Relaxed structures from a DFT study of these cases:
- tetrakis(tert-butoxo)hafnium adsorbed on a full inhibitor layer of butylphosphonic acid (bound by BuPO3H2 + OH* → PC4H10O3* + H2O; 3.3 per nm²) on amorphous HfO2 with 6.7 OH per nm²
- the reaction [C4H10O3P]H* + Hf(OtBu)4 → [C4H10O3P]Hf(OtBu)3* + tBuOH (Hf(OtBu)4 = tetrakis(tert-butoxo)hafnium) at a full inhibitor layer of butylphosphonic acid (bound by BuPO3H2 + OH* → PC4H10O3* + H2O; 3.3 per nm²) on amorphous HfO2 with 6.7 OH per nm²
- the reaction O-H* + Hf(OtBu)4 → O-Hf(OtBu)3* + tBuOH (Hf(OtBu)4 = tetrakis(tert-butoxo)hafnium) at a full inhibitor layer of butylphosphonic acid (bound by BuPO3H2 + OH* → PC4H10O3* + H2O; 3.3 per nm²) on amorphous HfO2 with 6.7 OH per nm²
- tetrakis(tert-butoxo)hafnium adsorbed on a full inhibitor layer of butylphosphonic acid (bound by BuPO3H2 + OH* → PC4H10O3* + H2O; 3.3 per nm²), less one molecule per cell, on amorphous HfO2 with 6.7 OH per nm²
- the reaction [C4H9O3P]H* + Hf(OtBu)4 → [C4H9O3P]Hf(OtBu)3* + tBuOH (Hf(OtBu)4 = tetrakis(tert-butoxo)hafnium) at a full inhibitor layer of butylphosphonic acid (bound by BuPO3H2 + OH* → PC4H10O3* + H2O; 3.3 per nm²), less one molecule per cell, on amorphous HfO2 with 6.7 OH per nm²
- the reaction O-H* + Hf(OtBu)4 → O-Hf(OtBu)3* + tBuOH (Hf(OtBu)4 = tetrakis(tert-butoxo)hafnium) at a full inhibitor layer of butylphosphonic acid (bound by BuPO3H2 + OH* → PC4H10O3* + H2O; 3.3 per nm²), less one molecule per cell, on amorphous HfO2 with 6.7 OH per nm²

They can include metastable forms and reference structures, such as a clean host or a free molecule. Learned potentials proposed many of the starting structures, and made any amorphous part.

A slab (C28H76Hf29O74P4), relaxed in r2SCAN+rVV10 with the first 49 atoms held:
211
Lattice="11.0452 0 0 -0.3012 10.8186 0 0 0 37.5" pbc="T T F"
H 3.936 6.808 6
O 4.147 7.473 6.655
H 0.503 1.544 7.021
H 2.618 3.776 7.005
O 1.034 0.885 7.479
O 1.971 3.436 7.627
H 6.892 8.544 7.691
O 1.544 9.102 7.87
O 9.528 8.735 8.066
Hf 3.057 7.979 8.209
H 4.377 10.627 8.22
O 2.018 6.307 8.3
O 4.565 9.685 8.312
O 6.901 8.257 8.61
Hf -0.088 9.996 8.559
O 10.165 4.413 8.75
Hf 2.333 1.742 8.914
O 4.261 1.958 8.916
Hf 1.026 4.792 8.981
H 6.879 6.044 8.958
O 9.872 0.572 9.287
O 6.962 5.309 9.578
O 7.571 2.533 9.751
Hf 8.725 8.243 9.782
O 1.72 0.124 9.932
Hf 5.617 9.168 10.042
O 1.548 3.061 10.13
Hf 8.717 4.309 10.109
O 3.958 7.954 10.117
Hf 5.618 2.347 10.356
O 9.403 6.454 10.39
O 10.53 9.066 10.431
O 5.564 0.263 10.567
Hf 8.797 1.012 10.78
O 7.66 9.826 10.836
O 0.983 5.385 10.872
O 5.046 4.194 10.951
O 6.887 7.56 10.973
O 9.74 2.813 11.216
Hf 6.206 5.764 11.69
O 1.466 8.172 11.661
Hf 0.733 10.249 11.7
Hf -0.152 6.857 11.828
Hf 0.517 3.438 11.92
O 7.726 4.499 11.956
O 4.279 2.079 12.061
O 6.846 1.814 12.203
Hf 3.387 7.977 12.179
O 5.192 9.052 12.168
O 9.949 0.159 12.258
O 0.992 1.452 12.307
O 4.203 6.098 12.359
O 10.348 5.027 12.634
O 2.811 10.144 12.56
Hf 5.165 0.305 12.659
Hf 4.019 4.006 12.749
O 9.398 8.094 12.782
Hf 7.383 8.669 12.763
O 2.132 3.799 13.181
O 6.775 6.851 13.438
O 6.69 10.446 13.503
Hf 7.433 3.1 13.65
O 0.431 9.879 13.689
Hf 10.808 1.048 13.944
O 0.417 6.872 13.91
O 5.612 4.119 13.955
O 8.864 1.749 14.227
O -0.002 3.1 14.165
O 3.094 8.057 14.247
O 4.381 0.285 14.528
O 8.222 4.838 14.504
Hf 10.219 5.061 14.662
Hf 10.163 8.555 14.733
Hf 2.249 10.08 14.692
O 7.927 8.739 14.889
O 1.613 1.118 15.027
Hf 7.911 0.161 15.138
O 6.551 1.841 15.123
O 3.253 5.179 15.052
H 4.813 7.112 15.112
Hf 1.841 3.307 15.229
Hf 7.482 6.606 15.395
Hf 1.906 6.812 15.381
O 9.649 10.528 15.408
O 3.765 2.774 15.619
O 9.531 6.799 15.59
O 5.376 6.639 15.743
O 0.884 5.063 15.768
O 0.956 8.631 15.789
Hf 4.924 4.53 16.034
Hf 4.935 1.201 16.273
O 9.624 3.842 16.451
O 6.872 5.004 16.611
O 3.25 10.161 16.648
H 10.108 0.788 16.691
H 7.509 4.288 16.738
O 6.252 10.658 16.659
O 0.817 2.796 17.108
H 6.059 9.794 17.086
O 9.719 1.446 17.33
O 5.644 2.882 17.334
P 10.365 2.91 17.379
O 2.379 6.866 17.424
O 7.742 7.335 17.591
H 1.26 0.74 17.837
H 0.815 9.802 17.767
O 4.052 4.996 17.869
H 5.186 2.966 18.177
O 5.738 8.607 18.154
H 8.65 9.857 18.237
P 2.994 10.488 18.16
O 4.052 1.008 18.271
C 1.225 10.633 18.355
H 8.269 4.61 18.54
P 3.087 6.011 18.46
H 7.888 2.9 18.584
P 7.117 8.1 18.71
H 4.946 8.976 18.678
H 7.06 0.402 18.878
H 1.464 4.353 18.897
C 9.945 3.385 19.06
C 8.447 3.689 19.099
O 3.564 9.446 19.111
C 8.103 9.554 19.134
H 10.516 4.269 19.342
H 3.591 7.918 19.328
C 1.976 5.094 19.512
O 3.847 6.952 19.454
H 10.954 0.001 19.733
H 10.222 2.57 19.738
C 7.306 10.741 19.693
H 6.09 4.883 19.766
C 0.686 10.619 19.78
H 5.915 3.137 19.921
H 1.234 5.798 19.905
H 8.854 9.211 19.855
H 8.321 0.673 20.055
O 6.898 7.353 20.06
H 0.794 9.614 20.204
H 1.6 1.804 20.25
H 3.216 3.5 20.275
C 6.347 4.021 20.388
C 7.858 3.863 20.485
H 5.583 9.678 20.471
H 5.209 1.173 20.585
C 2.776 4.433 20.645
C 1.636 0.812 20.715
H 2.699 0.572 20.833
C 6.334 10.394 20.813
H 3.619 5.072 20.923
H 8.305 4.736 20.976
H 8.119 2.995 21.104
C 5.896 0.79 21.343
H 2.584 8.782 21.346
H 5.877 4.14 21.362
H 6.594 1.586 21.605
H 6.892 9.932 21.632
H 1.136 3.489 21.697
H 2.546 7.061 21.742
C 1.974 4.159 21.91
H 10.954 1.161 21.972
C 0.944 0.821 22.068
Hf 6.495 7.411 22.078
H 5.322 0.547 22.236
C 2.459 8.065 22.159
H 1.533 5.096 22.27
H 9.007 0.015 22.483
H 0.62 10.633 22.486
H 3.326 2.632 22.646
O 4.799 8.118 22.586
H 1.465 8.183 22.595
H 10.35 8.897 22.677
H 1.44 1.465 22.792
H 7.305 3.087 23.01
C 2.878 3.571 22.985
O 6.613 5.713 22.967
O 7.845 8.379 23.017
H 3.414 10.428 22.964
H 3.702 4.258 23.197
C 3.531 8.285 23.215
H 9.08 4.796 23.274
C 8.407 10.66 23.518
H 7.659 0.125 23.63
H 5.688 3.34 23.682
C 10.067 8.788 23.724
C 3.443 9.7 23.774
H 2.348 3.381 23.921
C 6.754 3.479 23.863
H 3.54 6.258 23.948
C 8.608 9.195 23.895
H 10.213 7.746 24.013
C 7.083 4.951 24.082
H 9.314 0.485 24.159
C 8.593 5.134 24.191
H 8.833 6.185 24.345
C 3.406 7.267 24.339
H 10.725 9.415 24.331
H 2.531 9.816 24.366
H 4.303 9.912 24.413
H 7.033 2.901 24.747
H 2.42 7.331 24.807
H 8.991 4.556 25.028
H 4.165 7.447 25.103
H 5.311 5.254 25.278
C 6.381 5.452 25.34
C 8.137 8.96 25.327
H 7.072 9.188 25.413
H 6.528 6.527 25.457
H 8.299 7.924 25.624
H 8.685 9.603 26.018
H 6.775 4.948 26.226

A slab (C28H77Hf29O73P3), relaxed in r2SCAN+rVV10 with the first 49 atoms held:
210
Lattice="11.0452 0 0 -0.3012 10.8186 0 0 0 35" pbc="T T F"
H 3.936 6.808 6
O 4.147 7.473 6.655
H 0.503 1.544 7.021
H 2.618 3.776 7.005
O 1.034 0.885 7.479
O 1.971 3.436 7.627
H 6.892 8.544 7.691
O 1.544 9.102 7.869
O 9.528 8.735 8.066
Hf 3.057 7.979 8.209
H 4.377 10.627 8.22
O 2.018 6.307 8.3
O 4.565 9.685 8.311
O 6.901 8.257 8.61
Hf -0.088 9.996 8.559
O 10.165 4.413 8.75
Hf 2.333 1.742 8.914
O 4.261 1.958 8.916
Hf 1.026 4.792 8.981
H 6.879 6.044 8.958
O 9.872 0.572 9.287
O 6.962 5.309 9.578
O 7.571 2.533 9.751
Hf 8.725 8.243 9.782
O 1.72 0.124 9.932
Hf 5.617 9.168 10.042
O 1.548 3.061 10.13
Hf 8.717 4.309 10.109
O 3.958 7.954 10.117
Hf 5.618 2.347 10.356
O 9.403 6.454 10.389
O 10.53 9.066 10.431
O 5.564 0.263 10.567
Hf 8.797 1.012 10.78
O 7.66 9.826 10.836
O 0.983 5.385 10.872
O 5.046 4.194 10.951
O 6.887 7.56 10.973
O 9.74 2.813 11.216
Hf 6.206 5.764 11.69
O 1.466 8.172 11.661
Hf 0.733 10.249 11.7
Hf -0.152 6.857 11.828
Hf 0.517 3.438 11.92
O 7.726 4.499 11.956
O 4.279 2.079 12.061
O 6.846 1.814 12.203
Hf 3.387 7.977 12.179
O 5.192 9.052 12.168
O 9.938 0.169 12.271
O 0.979 1.454 12.315
O 4.208 6.096 12.373
O 10.352 5.029 12.65
O 2.816 10.144 12.565
Hf 5.167 0.305 12.662
Hf 7.395 8.695 12.734
Hf 4.028 4.003 12.764
O 9.404 8.09 12.769
O 2.139 3.796 13.175
O 6.776 6.857 13.393
O 6.696 10.456 13.492
Hf 7.448 3.094 13.648
O 0.438 9.877 13.687
O 0.391 6.872 13.933
Hf 10.813 1.052 13.984
O 5.633 4.106 13.969
O 0.001 3.12 14.2
O 3.106 8.041 14.235
O 8.868 1.756 14.252
O 8.231 4.825 14.523
O 4.412 0.241 14.553
Hf 10.23 5.079 14.69
Hf 10.165 8.558 14.726
Hf 2.25 10.075 14.696
O 7.925 8.734 14.827
O 1.656 1.113 15.005
H 4.78 7.009 14.96
Hf 7.935 0.137 15.135
O 6.562 1.809 15.127
O 3.266 5.125 15.071
Hf 1.864 3.302 15.241
Hf 7.45 6.629 15.305
Hf 1.943 6.815 15.394
O 9.637 10.51 15.368
O 3.801 2.752 15.641
O 5.35 6.598 15.627
O 9.486 6.827 15.662
O 0.903 5.089 15.789
O 0.967 8.627 15.779
Hf 4.957 4.517 16.061
Hf 4.973 1.19 16.272
O 9.655 3.953 16.585
O 6.916 5.126 16.695
O 3.228 10.149 16.681
O 6.328 10.636 16.75
H 7.591 4.44 16.811
O 0.838 2.766 17.037
H 6.326 9.734 17.106
O 5.708 2.883 17.325
O 2.609 6.99 17.337
O 7.108 7.828 17.29
H 1.043 0.265 17.492
P 10.617 3.396 17.616
H 6.231 7.586 17.736
H 9.751 9.789 17.828
O 4.209 5.139 17.902
H 7.804 7.721 17.948
H 0.949 8.591 18.115
P 2.933 10.595 18.141
O 3.964 1.117 18.221
H 5.281 2.951 18.186
H 0.71 5.332 18.301
P 3.703 6.533 18.316
O 9.901 2.238 18.433
O 4.819 7.572 18.439
C 1.172 10.703 18.426
H 9.421 6.001 18.654
C 0.035 4.645 18.816
H 9.754 8.301 18.773
H 4.127 8.812 18.827
C 0.57 9.346 18.804
C 10.09 9.346 18.772
H 7.137 3.825 19.093
H 1.274 0.656 19.175
H 9.396 2.486 19.243
O 3.517 9.588 19.165
H 7.134 1.223 19.255
C 9.895 5.384 19.427
H 0.608 4.124 19.591
H 9.14 4.666 19.752
H 0.911 9.071 19.809
H 10.066 0.317 19.94
H 2.197 5.636 19.93
C 2.936 6.437 19.939
H 8.382 10.049 19.921
C 9.472 10.084 19.948
H 2.466 2.376 19.965
H 5.644 3.836 20.026
H 2.386 7.377 20.047
C 6.734 3.834 20.105
H 5.63 1.307 20.173
C 6.719 1.329 20.26
H -0.081 7.032 20.324
H 7.027 4.764 20.596
C 10.28 6.235 20.632
H 8.45 7.41 20.641
H 7.035 0.474 20.862
C 7.198 2.624 20.899
O 8.647 2.605 20.909
H 9.804 9.646 20.894
C 2.749 2.716 20.961
H 2.539 3.784 21.037
H 4.404 5.298 21.037
H 4.695 7.026 21.037
H 2.034 0.032 21.063
H 3.825 2.568 21.065
C 3.906 6.271 21.104
H 10.839 5.611 21.342
C 9.06 6.817 21.329
H 8.43 6.018 21.725
O 0.597 2.136 21.797
C 2.309 0.473 22.019
C 1.99 1.963 22.045
H 3.378 0.303 22.173
H 9.337 7.465 22.162
C 6.696 2.737 22.338
H 5.604 2.765 22.359
H 7.912 9.464 22.415
Hf 9.851 2.332 22.462
H 2.354 5.689 22.476
C 3.203 6.383 22.452
H 2.772 7.387 22.549
H 7.064 3.656 22.801
H 1.454 10.776 22.807
H 7.017 1.878 22.937
H 10.347 9.314 23.216
C 2.31 2.542 23.421
C 7.62 9.686 23.442
H 6.72 10.304 23.419
O 9.358 0.773 23.45
H 2.053 3.602 23.454
O 9.767 3.856 23.63
H 4.544 5.084 23.55
C 4.136 6.097 23.619
H 4.982 6.791 23.621
H 3.372 2.436 23.653
H 10.783 6.282 23.734
H 7.378 8.746 23.944
H 8.273 6.003 24.035
H 1.739 2.018 24.193
C 10.002 9.546 24.226
C 8.748 10.412 24.169
H 0.845 5.164 24.546
C -0.113 5.68 24.632
H 3.626 6.188 24.581
H 9.804 8.608 24.749
H -0.243 10.074 24.749
C 9.8 4.67 24.789
C 8.457 5.385 24.915
H 7.648 4.659 25.007
H 7.744 0.656 25.523
H -0.066 6.348 25.495
C 8.31 10.812 25.574
H 8.444 6.027 25.799
H -0.056 3.242 25.889
C 10.041 3.773 25.999
H 9.419 0.518 26.087
H 9.239 3.038 26.084
H 8.039 9.932 26.161
H 10.077 4.359 26.92

A slab (C28H77Hf29O73P3), relaxed in r2SCAN+rVV10 with the first 49 atoms held:
210
Lattice="11.0452 0 0 -0.3012 10.8186 0 0 0 35" pbc="T T F"
H 3.936 6.808 6
O 4.147 7.473 6.655
H 0.503 1.544 7.021
H 2.618 3.776 7.005
O 1.034 0.885 7.479
O 1.971 3.436 7.627
H 6.892 8.544 7.691
O 1.544 9.102 7.869
O 9.528 8.735 8.066
Hf 3.057 7.979 8.209
H 4.377 10.627 8.22
O 2.018 6.307 8.3
O 4.565 9.685 8.311
O 6.901 8.257 8.61
Hf -0.088 9.996 8.559
O 10.165 4.413 8.75
Hf 2.333 1.742 8.914
O 4.261 1.958 8.916
Hf 1.026 4.792 8.981
H 6.879 6.044 8.958
O 9.872 0.572 9.287
O 6.962 5.309 9.578
O 7.571 2.533 9.751
Hf 8.725 8.243 9.782
O 1.72 0.124 9.932
Hf 5.617 9.168 10.042
O 1.548 3.061 10.13
Hf 8.717 4.309 10.109
O 3.958 7.954 10.117
Hf 5.618 2.347 10.356
O 9.403 6.454 10.389
O 10.53 9.066 10.431
O 5.564 0.263 10.567
Hf 8.797 1.012 10.78
O 7.66 9.826 10.836
O 0.983 5.385 10.872
O 5.046 4.194 10.951
O 6.887 7.56 10.973
O 9.74 2.813 11.216
Hf 6.206 5.764 11.69
O 1.466 8.172 11.661
Hf 0.733 10.249 11.7
Hf -0.152 6.857 11.828
Hf 0.517 3.438 11.92
O 7.726 4.499 11.956
O 4.279 2.079 12.061
O 6.846 1.814 12.203
Hf 3.387 7.977 12.179
O 5.192 9.052 12.168
O 9.936 0.158 12.272
O 0.977 1.448 12.303
O 4.211 6.098 12.371
O 2.815 10.147 12.573
Hf 5.157 0.304 12.671
O 10.356 5.028 12.652
Hf 7.397 8.696 12.734
Hf 4.023 4.011 12.759
O 9.402 8.088 12.769
O 2.14 3.757 13.162
O 6.767 6.864 13.399
O 6.697 10.455 13.489
Hf 7.451 3.089 13.645
O 0.434 9.875 13.691
O 0.378 6.883 13.937
Hf 10.821 1.053 13.961
O 5.627 4.066 13.964
O 8.879 1.753 14.235
O 0.005 3.114 14.194
O 3.098 8.034 14.235
O 8.216 4.836 14.512
O 4.417 0.242 14.568
Hf 10.225 5.08 14.691
Hf 10.171 8.549 14.735
Hf 2.25 10.084 14.712
O 7.944 8.745 14.836
H 4.761 6.951 14.939
O 1.642 1.112 15.004
O 3.271 5.068 15.019
Hf 7.939 0.143 15.128
O 6.578 1.8 15.143
Hf 1.881 3.315 15.235
Hf 7.434 6.619 15.309
Hf 1.938 6.814 15.403
O 9.663 10.533 15.427
O 5.327 6.553 15.616
O 3.782 2.703 15.742
O 9.471 6.821 15.663
O 0.906 5.088 15.768
O 0.963 8.62 15.794
Hf 4.964 4.461 16.053
Hf 5.008 1.156 16.321
O 9.643 3.915 16.515
O 6.897 5.115 16.696
O 3.204 10.178 16.69
O 6.335 10.559 16.704
H 10.133 0.877 16.837
H 7.551 4.42 16.856
O 0.852 2.806 17.049
H 6.334 9.627 16.991
O 2.597 6.953 17.331
O 6.963 7.813 17.289
O 9.743 1.55 17.444
O 5.773 2.852 17.352
P 10.43 2.996 17.419
O 4.107 4.998 17.828
H 6.125 7.496 17.752
H 1.398 0.969 17.99
H 7.648 7.858 17.968
H 0.76 10.055 18.077
H 5.387 2.937 18.231
P 3.027 10.509 18.201
O 4.259 0.901 18.345
P 3.596 6.357 18.333
C 1.626 0.054 18.543
O 4.739 7.336 18.605
H 8.666 9.566 18.728
H 8.675 4.971 18.783
H 4.063 8.578 18.88
C 10.282 3.585 19.105
O 3.402 9.352 19.141
H 8.128 3.371 19.229
H -0.019 4.383 19.2
H 6.075 10.008 19.163
H 8.104 1.053 19.307
C 8.892 4.126 19.444
H 1.857 5.407 19.611
H 10.583 2.782 19.785
C 8.689 9.29 19.788
C 2.73 6.016 19.865
H 8.457 8.226 19.909
C 1.276 0.194 20.024
H 0.212 0.442 20.088
H 2.046 2.198 20.248
H 9.702 9.449 20.156
C 6.264 9.78 20.212
H 2.364 6.967 20.266
C 8.234 0.799 20.36
H 3.997 4.367 20.411
H 6.058 8.722 20.392
H 7.118 5.938 20.506
H 1.096 10.044 20.522
C 7.692 10.131 20.586
H 9.247 1.072 20.663
H 3.123 0.955 20.842
C 2.068 1.246 20.793
H 5.563 10.372 20.803
C 8.77 4.58 20.894
C 3.622 5.289 20.87
H 7.527 1.383 20.955
H 6.623 4.354 21.09
H 9.534 5.34 21.096
H 4.503 5.903 21.084
C 7.384 5.132 21.198
H 8.991 3.739 21.563
H 3.611 9.676 21.927
H 2.026 4.339 21.957
O 7.889 9.846 21.958
H 3.779 7.926 22.06
C 1.501 1.419 22.195
H 0.487 1.827 22.157
C 2.915 4.943 22.174
H 7.313 5.529 22.214
H 9.958 7.344 22.444
H 2.553 5.863 22.648
C 3.391 8.816 22.56
H 1.444 0.455 22.708
H 4.181 3.258 22.68
H 2.305 8.723 22.65
H 2.107 2.085 22.809
H 9.315 1.663 23.074
C 3.838 4.195 23.127
H 6.882 2.267 23.238
H 10.645 8.809 23.157
C 10.498 7.736 23.31
H 4.727 4.788 23.355
H 0.431 7.252 23.359
Hf 7.297 9.49 23.747
O 5.444 8.985 23.753
H 4.181 0.307 23.936
H 9.014 5.542 23.932
C 4.04 8.97 23.931
C 9.446 1.938 24.123
H 3.345 3.956 24.071
H 9.732 2.991 24.177
C 7.01 2.501 24.299
H 7.212 3.57 24.392
H 4.052 6.86 24.384
H 10.258 1.335 24.535
O 8.418 8.072 24.45
C 9.697 7.483 24.586
C 3.616 10.284 24.581
O 7.83 0.3 24.745
H 6.076 2.276 24.817
C 9.507 5.983 24.801
C 3.691 7.787 24.83
H 2.537 10.304 24.751
C 8.152 1.673 24.885
H 10.468 5.484 24.945
H 2.61 7.712 24.968
H 4.121 10.41 25.541
H 10.505 9.193 25.627
H 8.884 5.807 25.679
H 4.16 7.905 25.808
C 10.391 8.118 25.787
H 0.335 7.683 25.949
C 8.325 1.97 26.37
H 8.589 3.018 26.527
H 9.794 7.969 26.688
H 9.117 1.345 26.786
H 7.399 1.757 26.906

A slab (C28H77Hf29O73P3), relaxed in r2SCAN+rVV10 with the first 49 atoms held:
210
Lattice="11.0452 0 0 -0.3012 10.8186 0 0 0 35" pbc="T T F"
H 3.936 6.808 6
O 4.147 7.473 6.655
H 0.503 1.544 7.021
H 2.618 3.776 7.005
O 1.034 0.885 7.479
O 1.971 3.436 7.627
H 6.892 8.544 7.691
O 1.544 9.102 7.869
O 9.528 8.735 8.066
Hf 3.057 7.979 8.209
H 4.377 10.627 8.22
O 2.018 6.307 8.3
O 4.565 9.685 8.311
O 6.901 8.257 8.61
Hf -0.088 9.996 8.559
O 10.165 4.413 8.75
Hf 2.333 1.742 8.914
O 4.261 1.958 8.916
Hf 1.026 4.792 8.981
H 6.879 6.044 8.958
O 9.872 0.572 9.287
O 6.962 5.309 9.578
O 7.571 2.533 9.751
Hf 8.725 8.243 9.782
O 1.72 0.124 9.932
Hf 5.617 9.168 10.042
O 1.548 3.061 10.13
Hf 8.717 4.309 10.109
O 3.958 7.954 10.117
Hf 5.618 2.347 10.356
O 9.403 6.454 10.389
O 10.53 9.066 10.431
O 5.564 0.263 10.567
Hf 8.797 1.012 10.78
O 7.66 9.826 10.836
O 0.983 5.385 10.872
O 5.046 4.194 10.951
O 6.887 7.56 10.973
O 9.74 2.813 11.216
Hf 6.206 5.764 11.69
O 1.466 8.172 11.661
Hf 0.733 10.249 11.7
Hf -0.152 6.857 11.828
Hf 0.517 3.438 11.92
O 7.726 4.499 11.956
O 4.279 2.079 12.061
O 6.846 1.814 12.203
Hf 3.387 7.977 12.179
O 5.192 9.052 12.168
O 9.937 0.168 12.272
O 0.979 1.454 12.316
O 4.207 6.095 12.37
O 10.352 5.029 12.65
O 2.816 10.144 12.565
Hf 5.166 0.305 12.662
Hf 7.395 8.694 12.734
Hf 4.026 4.004 12.764
O 9.403 8.088 12.771
O 2.138 3.793 13.176
O 6.777 6.856 13.392
O 6.695 10.455 13.492
Hf 7.447 3.094 13.648
O 0.437 9.876 13.686
O 0.391 6.869 13.933
Hf 10.811 1.052 13.984
O 5.633 4.103 13.969
O -0.001 3.119 14.199
O 3.107 8.04 14.234
O 8.867 1.756 14.254
O 8.23 4.828 14.521
O 4.411 0.239 14.553
Hf 10.23 5.08 14.69
Hf 10.164 8.557 14.727
Hf 2.249 10.073 14.695
O 7.924 8.732 14.828
O 1.654 1.111 15.007
H 4.78 7.008 14.958
Hf 7.934 0.136 15.136
O 6.56 1.807 15.126
O 3.266 5.122 15.067
Hf 1.862 3.299 15.241
Hf 7.449 6.628 15.305
Hf 1.943 6.813 15.392
O 9.637 10.509 15.369
O 3.799 2.75 15.643
O 5.349 6.596 15.625
O 9.486 6.827 15.663
O 0.904 5.087 15.79
O 0.968 8.626 15.775
Hf 4.956 4.514 16.06
Hf 4.974 1.188 16.272
O 9.651 3.953 16.584
O 6.915 5.123 16.693
O 3.227 10.143 16.681
O 6.329 10.634 16.75
H 7.591 4.439 16.81
O 0.83 2.762 17.036
H 6.333 9.732 17.109
O 5.708 2.881 17.325
O 2.613 6.991 17.332
O 7.102 7.824 17.292
H 1.044 0.264 17.48
P 10.612 3.394 17.616
H 6.224 7.581 17.74
H 9.731 9.818 17.845
O 4.206 5.136 17.9
H 7.8 7.713 17.948
H 0.924 8.597 18.091
P 2.93 10.592 18.138
O 3.962 1.112 18.22
H 5.28 2.948 18.185
H 0.708 5.327 18.305
P 3.702 6.53 18.315
O 9.891 2.236 18.433
O 4.819 7.566 18.445
C 1.168 10.704 18.416
H 9.421 6.006 18.649
C 0.028 4.641 18.819
H 9.733 8.319 18.774
H 4.12 8.813 18.832
C 0.56 9.349 18.791
C 10.08 9.361 18.779
H 7.12 3.826 19.091
H 1.267 0.658 19.163
H 9.389 2.488 19.243
O 3.508 9.585 19.166
H 7.137 1.228 19.274
C 9.888 5.386 19.425
H 0.596 4.12 19.598
H 9.129 4.672 19.747
H 0.911 9.062 19.79
H 2.211 5.604 19.924
C 2.922 6.432 19.932
H 10.08 0.324 19.968
H 2.444 2.382 19.955
H 5.627 3.84 20.027
H 2.337 7.353 20.02
H 8.393 10.059 19.964
C 9.484 10.092 19.973
C 6.718 3.843 20.104
H 5.629 1.308 20.185
C 6.717 1.338 20.277
H -0.088 7.034 20.322
H 7.01 4.778 20.585
C 10.274 6.235 20.63
H 8.439 7.404 20.642
H 7.036 0.489 20.886
C 7.188 2.641 20.907
O 8.637 2.629 20.915
H 9.831 9.644 20.909
H 3.826 2.503 21.039
C 2.756 2.701 20.95
H 2.595 3.777 21.038
H 1.937 0.038 21.061
H 4.424 5.368 21.064
C 3.878 6.316 21.115
H 4.631 7.109 21.058
H 10.835 5.61 21.338
C 9.055 6.816 21.33
H 8.43 6.015 21.733
O 0.591 2.188 21.793
C 2.248 0.471 22.01
C 1.978 1.971 22.037
H 3.313 0.266 22.14
H 9.333 7.469 22.159
C 6.686 2.762 22.345
H 5.594 2.785 22.368
C 3.141 6.404 22.447
H 7.916 9.46 22.422
Hf 9.844 2.353 22.466
H 2.333 5.663 22.461
H 2.652 7.383 22.522
H 7.051 3.687 22.801
H 1.393 10.794 22.811
H 7.012 1.91 22.951
H 10.347 9.308 23.243
O 9.368 0.775 23.434
C 2.321 2.537 23.413
H 2.099 3.605 23.449
C 7.619 9.695 23.445
H 6.721 10.315 23.411
H 3.38 2.396 23.641
H 4.535 5.2 23.59
C 4.063 6.186 23.638
O 9.742 3.86 23.651
H 10.757 6.291 23.703
H 4.863 6.932 23.653
H 8.252 6.006 24.05
H 7.373 8.761 23.957
H 1.735 2.031 24.187
C 9.995 9.554 24.247
C 8.746 10.427 24.169
H 0.837 5.18 24.499
C -0.118 5.699 24.603
H 3.525 6.254 24.586
C 9.798 4.691 24.797
H 9.787 8.623 24.779
H -0.252 10.084 24.771
C 8.457 5.407 24.939
H 7.65 4.681 25.064
H 7.737 0.694 25.5
H -0.049 6.376 25.459
C 8.603 0.031 25.566
H 8.463 6.068 25.81
H -0.037 3.275 25.891
C 10.064 3.81 26.015
H 9.41 0.564 26.073
H 9.262 3.079 26.128
H 8.028 9.98 26.166
H 10.122 4.409 26.927
